Relaxed crystal structures

CuGa2O4 (Imma), relaxed in r2SCAN:
{"group": "Imma", "cell": {"a": 5.782, "b": 5.673, "c": 8.718}, "sites": [["Cu", "4b", 0, 0, 0.5], ["Ga", "4c", 0.25, 0.25, 0.25], ["Ga", "4e", 0, 0.25, 0.8902], ["O", "8h", 0, 0.4854, 0.2366], ["O", "8i", 0.2352, 0.25, 0.4829]]}

CuMgGaO4 (Imma), relaxed in r2SCAN:
{"group": "Imma", "cell": {"a": 5.81, "b": 5.859, "c": 8.255}, "sites": [["Cu", "4b", 0, 0, 0.5], ["Mg", "4c", 0.25, 0.25, 0.25], ["Ga", "4e", 0, 0.25, 0.8628], ["O", "8h", 0, 0.4896, 0.261], ["O", "8i", 0.2378, 0.25, 0.4996]]}

Cu3Mg2GaO8 (R-3m), relaxed in r2SCAN:
{"group": "R-3m", "cell": {"a": 5.881, "c": 14.366}, "sites": [["Ga", "3a", 0, 0, 0], ["Cu", "9d", 0.5, 0, 0.5], ["Mg", "6c", 0, 0, 0.3768], ["O", "6c", 0, 0, 0.2391], ["O", "18h", 0.1511, 0.8489, 0.0866]]}

Cu2MgO3 (Pmmn), relaxed in r2SCAN:
{"group": "Pmmn", "origin": 2, "cell": {"a": 9.381, "b": 4.001, "c": 3.184}, "sites": [["Mg", "2a", 0.25, 0.25, 0.3809], ["Cu", "4f", 0.0867, 0.75, 0.8349], ["O", "4f", 0.0969, 0.25, 0.8892], ["O", "2b", 0.25, 0.75, 0.4762]]}

Cu2O3 (R-3c), relaxed in r2SCAN:
{"group": "R-3c", "cell": {"a": 4.915, "c": 13.436}, "sites": [["Cu", "12c", 0, 0, 0.3479], ["O", "18e", 0.3055, 0, 0.25]]}
